Relaxed structures from a DFT study of the aqueous equilibrium [Fe(NH3)(H2O)5]²⁺ ⇌ [Fe(NH3)(OH)(H2O)3]⁺ + H2O + H⁺

They can include metastable forms and fragments. Learned potentials proposed many of the starting structures.

A dissolved species (1 Fe, 13 H, 1 N and 5 O atoms, charge +2, quintet), relaxed in B3LYP-D4 in a continuum of water:
20
pbc="F F F"
Fe 0.051 0.021 -0.038
N -2.087 0.149 0.107
H -2.402 1.123 0.114
H -2.45 -0.281 0.963
H -2.565 -0.307 -0.675
O 2.214 -0.138 -0.227
O 0.331 2.167 0.014
O 0.027 -2.149 -0.12
O 0.304 -0.01 2.128
O -0.072 0.05 -2.217
H 0.752 2.592 -0.75
H -0.054 0.917 -2.654
H -0.287 -2.636 0.659
H 0.321 -0.878 2.562
H 2.556 -1.043 -0.139
H -0.304 0.531 2.658
H 0.761 2.552 0.795
H -0.411 -2.563 -0.881
H 0.578 -0.492 -2.694
H 2.737 0.396 0.393

A dissolved species (1 Fe, 11 H, 1 N and 4 O atoms, charge +2, quintet), relaxed in B3LYP-D4 in a continuum of water:
17
pbc="F F F"
Fe -0.013 -0.006 -0.047
N -0.61 0.137 -2.053
H -1.321 0.859 -2.204
H 0.167 0.347 -2.686
H -1.018 -0.746 -2.377
O 0.832 1.722 0.752
O -0.226 -1.704 1.144
O 1.97 -0.674 -0.53
O -1.921 0.658 0.696
H 0.565 -2.175 1.455
H 2.129 -1.618 -0.693
H -2.637 0.008 0.781
H 1.785 1.811 0.914
H 0.38 2.266 1.417
H -1.938 1.177 1.517
H 2.707 -0.374 0.026
H -0.849 -1.686 1.889

A dissolved species (1 Fe, 11 H, 1 N and 4 O atoms, charge +2, quintet), relaxed in B3LYP-D4 in a continuum of water:
17
pbc="F F F"
Fe -0.023 0.075 -0.048
N -0.932 -1.228 1.389
H -1.946 -1.308 1.277
H -0.558 -2.178 1.309
H -0.766 -0.936 2.356
O 1.918 -0.29 0.641
O 0.872 1.392 -1.483
O -0.576 -1.121 -1.672
O -1.212 1.68 0.575
H 2.138 -1.092 1.143
H -1.591 1.708 1.47
H -0.775 -2.066 -1.562
H 0.31 1.816 -2.151
H 2.694 -0.083 0.094
H -0.13 -1.029 -2.53
H 1.489 2.078 -1.181
H -0.914 2.582 0.372

A dissolved species with 12 outer waters (1 Fe, 37 H, 1 N and 17 O atoms, charge +2, quintet), relaxed in B3LYP-D4 in a continuum of water:
56
pbc="F F F"
Fe -0.799 -0.564 -0.363
N -2.691 -1.399 -1.001
H -2.947 -2.241 -0.479
H -2.686 -1.661 -1.99
H -3.453 -0.73 -0.874
O 1.185 0.169 0.184
O -1.619 1.422 -0.732
O -0.014 -2.611 -0.009
O -1.492 -0.474 1.676
O 0.066 -0.58 -2.425
H -1.287 1.76 -1.59
H 0.043 0.344 -2.774
H -0.081 -2.817 0.951
H -1.085 -1.185 2.218
H 1.854 -0.207 -0.44
H -1.361 0.37 2.176
H -1.39 2.139 -0.09
H -0.513 -3.311 -0.51
H 1.027 -0.799 -2.372
H 1.488 -0.098 1.093
O -1.283 -2.607 -3.704
H -0.751 -1.854 -3.349
H -0.844 -2.872 -4.526
O 2.687 -0.992 -1.768
H 3.52 -0.697 -2.166
H 2.835 -1.906 -1.411
O -1.863 5.925 0.628
H -2.307 6.057 -0.225
H -1.231 6.659 0.688
O 2.598 -3.361 -0.516
H 2.576 -4.163 -1.059
H 1.651 -3.154 -0.322
O 0.001 2.113 -2.883
H 0.02 2.686 -3.664
H 0.647 2.484 -2.237
O -0.709 3.442 0.874
H 0.153 3.421 0.4
H -1.089 4.346 0.759
O 1.987 -0.647 2.639
H 2.931 -0.85 2.719
H 1.799 0.071 3.304
O -1.323 -4.345 -1.595
H -0.817 -5.146 -1.797
H -1.299 -3.802 -2.424
O 1.242 1.28 4.359
H 1.816 2.061 4.376
H 0.411 1.575 3.909
O 0.022 -2.515 2.72
H 0.827 -1.951 2.829
H -0.021 -3.104 3.488
O 1.482 2.783 -0.65
H 1.47 1.867 -0.279
H 2.4 3.087 -0.583
O -1.056 1.865 3.008
H -0.927 2.524 2.273
H -1.8 2.195 3.534

A dissolved species (1 Fe, 10 H, 1 N and 4 O atoms, charge +1, quintet), relaxed in B3LYP-D4 in a continuum of water:
16
pbc="F F F"
Fe 0.037 -0.379 0.152
N -0.489 0.318 -1.803
H -1.204 1.051 -1.786
H 0.301 0.691 -2.337
H -0.877 -0.448 -2.361
O 0.78 1.237 1.331
O -0.102 -2.172 0.807
O 2.145 -0.644 -0.506
O -1.96 0.361 0.831
H -0.951 -2.392 1.217
H 2.83 -0.179 0
H -2.729 -0.056 0.411
H 1.712 1.251 1.602
H 0.27 1.55 2.096
H -2.13 0.3 1.785
H 2.368 -0.49 -1.438

A dissolved species (1 Fe, 8 H, 1 N and 3 O atoms, charge +1, quintet), relaxed in B3LYP-D4 in a continuum of water:
13
pbc="F F F"
Fe -0.12 -0.525 0.012
N 0.442 0.07 1.94
H 0.693 1.062 1.989
H -0.305 -0.076 2.626
H 1.255 -0.454 2.279
O -0.599 -2.237 -0.608
O 1.398 0.414 -1.14
O -1.475 1.014 -0.526
H -0.82 -2.316 -1.547
H 2.234 -0.055 -1.296
H 1.156 0.819 -1.989
H -1.443 1.376 -1.426
H -2.416 0.907 -0.314

A dissolved species (1 Fe, 10 H, 1 N and 4 O atoms, charge +1, quintet), relaxed in B3LYP-D4 in a continuum of water:
16
pbc="F F F"
Fe -0.084 -0.106 0.46
N 1.783 0.21 -0.543
H 1.872 -0.322 -1.414
H 1.966 1.19 -0.779
H 2.559 -0.09 0.055
O -0.136 2.053 1.006
O -1.733 0.364 -0.812
O -0.202 -2.132 -0.466
O -0.296 -0.681 2.272
H 0.553 -2.466 -0.976
H 0.61 2.622 0.758
H -2.304 1.119 -0.6
H -0.351 -1.64 2.392
H -0.984 -2.336 -1.004
H -0.931 2.557 0.77
H -2.322 -0.344 -1.12

A dissolved species (1 Fe, 12 H, 1 N and 5 O atoms, charge +1, quintet), relaxed in B3LYP-D4 in a continuum of water:
19
pbc="F F F"
Fe 0.018 -0.201 0.214
N -0.216 1.695 1.292
H -1.052 2.221 1.024
H 0.577 2.331 1.175
H -0.299 1.52 2.297
O -2.191 -0.253 -0.195
O 2.3 0.012 0.061
O 0.21 -1.81 -1.346
O 0.1 -1.392 1.756
O 0.151 1.059 -1.635
H 0.048 0.531 -2.443
H -2.51 -1.071 -0.609
H 2.572 0.865 -0.314
H 1.068 -2.264 -1.346
H 0.199 -2.331 1.547
H -0.508 1.768 -1.711
H 2.731 -0.025 0.929
H -0.449 -2.52 -1.287
H -2.749 -0.136 0.59

A dissolved species (1 Fe, 12 H, 1 N and 5 O atoms, charge +1, quintet), relaxed in B3LYP-D4 in a continuum of water:
19
pbc="F F F"
Fe 0.021 0.275 -0.159
N -0.199 -1.595 0.938
H 0.399 -1.63 1.767
H 0.047 -2.406 0.366
H -1.157 -1.748 1.264
O -0.269 -0.997 -2.022
O 0.232 1.858 -1.285
O 0.213 1.362 1.788
O 2.247 -0.192 -0.054
O -2.238 0.466 0.06
H 0.552 -1.395 -2.352
H -0.603 -0.471 -2.767
H 0.306 2.686 -0.791
H -0.582 1.374 2.345
H 0.927 1.062 2.374
H 2.578 -0.67 -0.832
H 2.788 0.612 -0.011
H -2.733 0.018 -0.645
H -2.53 1.391 0.015

A dissolved species with 12 outer waters (1 Fe, 36 H, 1 N and 17 O atoms, charge +1, quintet), relaxed in B3LYP-D4 in a continuum of water:
55
pbc="F F F"
Fe -0.075 0.527 0.379
N 0.052 2.465 1.408
H 0.91 2.976 1.19
H 0.036 2.336 2.421
H -0.725 3.091 1.187
O -2.242 0.406 0.903
O 2.072 0.718 -0.347
O -0.239 -1.258 -0.958
O 0.459 -0.635 1.952
O -0.566 1.718 -1.435
H -0.41 1.195 -2.258
H -2.545 -0.53 1.034
H 2.442 1.628 -0.215
H 0.594 -1.789 -0.941
H -0.077 -1.442 1.977
H -1.539 1.913 -1.423
H 2.589 0.116 0.235
H -0.958 -1.926 -0.868
H -2.388 0.849 1.78
O 2.862 -1.336 1.29
H 1.947 -1.118 1.674
H 3.477 -1.436 2.03
O 0.434 -4.79 -0.851
H 1.093 -4.067 -0.976
H 0.585 -5.404 -1.586
O -0.169 0.506 4.237
H 0.537 1.125 4.474
H 0.125 0.076 3.371
O 0.774 4.123 -1.565
H 0.277 3.269 -1.578
H 0.94 4.335 -2.496
O -0.05 -0.121 -3.412
H -0.23 -0.699 -2.63
H -0.702 -0.366 -4.087
O -2.947 -2.163 1.386
H -3.898 -2.336 1.458
H -2.638 -2.708 0.625
O -1.914 -3.439 -0.797
H -2.447 -3.626 -1.584
H -1.116 -4.03 -0.853
O 2.893 3.293 -0.075
H 2.21 3.689 -0.675
H 3.748 3.501 -0.48
O 2.696 -0.508 -2.76
H 2.536 0.032 -1.951
H 1.847 -0.435 -3.24
O 2.157 -2.636 -1.018
H 2.534 -2.281 -0.179
H 2.458 -2.017 -1.723
O -3.22 2.05 -1.022
H -3.057 1.387 -0.306
H -3.807 1.609 -1.655
O -2.47 1.614 3.321
H -3.206 1.303 3.869
H -1.65 1.247 3.745

A dissolved species with 12 outer waters (1 Fe, 34 H, 1 N and 16 O atoms, charge +1, quintet), relaxed in B3LYP-D4 in a continuum of water:
52
pbc="F F F"
Fe 0.166 -0.199 -0.749
N 0.062 0.54 -2.755
H -0.406 1.446 -2.82
H 0.972 0.648 -3.207
H -0.485 -0.114 -3.326
O 0.944 1.03 0.798
O -0.331 -2.043 -0.287
O 2.305 -0.727 -1.116
O -1.802 0.688 -0.401
H -1.27 -2.128 -0.063
H 2.75 -0.755 -0.244
H -2.453 0.289 -1.038
H 1.672 0.563 1.271
H 0.346 1.444 1.485
H -2.135 0.495 0.511
H 2.715 0.03 -1.604
O -1.674 -1.725 -3.905
H -2.051 -2.157 -4.686
H -1.109 -2.412 -3.461
O 0.943 -2.615 1.922
H 1.131 -3.563 1.985
H 0.461 -2.472 1.043
O -1.228 3.268 -1.273
H -1.501 2.405 -0.884
H -1.622 3.941 -0.698
O -0.112 -3.46 -2.517
H -0.145 -2.956 -1.649
H 0.812 -3.41 -2.805
O -0.846 -1.371 3.613
H -0.306 -0.676 4.049
H -0.208 -1.868 3.048
O 3.105 1.506 -2.486
H 2.568 2.176 -1.991
H 4.023 1.807 -2.416
O -0.631 2.144 2.642
H -0.208 1.783 3.451
H -1.433 1.588 2.525
O 1.552 3.14 -0.922
H 0.607 3.279 -1.161
H 1.487 2.461 -0.217
O -2.519 0.165 2.165
H -3.427 0.068 2.485
H -1.961 -0.481 2.682
O 2.845 -0.715 1.635
H 2.26 -1.487 1.853
H 3.58 -0.732 2.265
O 0.632 0.771 4.734
H 0.502 0.978 5.674
H 1.594 0.704 4.622
O -3.422 -0.487 -2.201
H -2.825 -0.95 -2.842
H -3.925 0.146 -2.734
